Relaxed point defects in Ho2Pd2Pb (P4/mbm)

Each is one defect in a periodic cell, named by the atoms that it adds and removes. Nearby atoms may have rearranged, and its site needn't be the most stable one. Unless it was free, the lattice is the bulk crystal's, which may come from another functional.

One interstitial H atom (HHo8Pb4Pd8), relaxed in r2SCAN with the lattice free:
21
Lattice="0 0 -7.2344 -7.8191 -0.041 10.8516 0.041 7.8191 -10.8515" pbc="T T T"
Pd -0.996 5.019 -12.661
Ho -2.607 6.551 -10.853
Pd -4.913 6.925 -9.059
Pd -0.996 5.019 -9.044
Ho -1.336 2.724 -7.235
Ho -2.598 6.593 -7.235
Pb -0.057 0.121 -5.441
Pb -3.938 4.003 -5.441
Pd -4.913 6.925 -5.412
H -2.979 1.08 -3.618
Ho -1.35 2.709 -3.618
Ho -6.509 5.328 -3.618
Pb -0.057 0.121 -1.795
Pd -6.86 3.022 -1.81
Pb -3.938 4.003 -1.795
Pd -2.97 1.089 -1.72
Ho -5.327 1.411 -0.001
Ho -6.499 5.338 -0.001
Pd -2.97 1.089 1.718
Pd -6.86 3.022 1.808
Ho -5.285 1.42 3.616
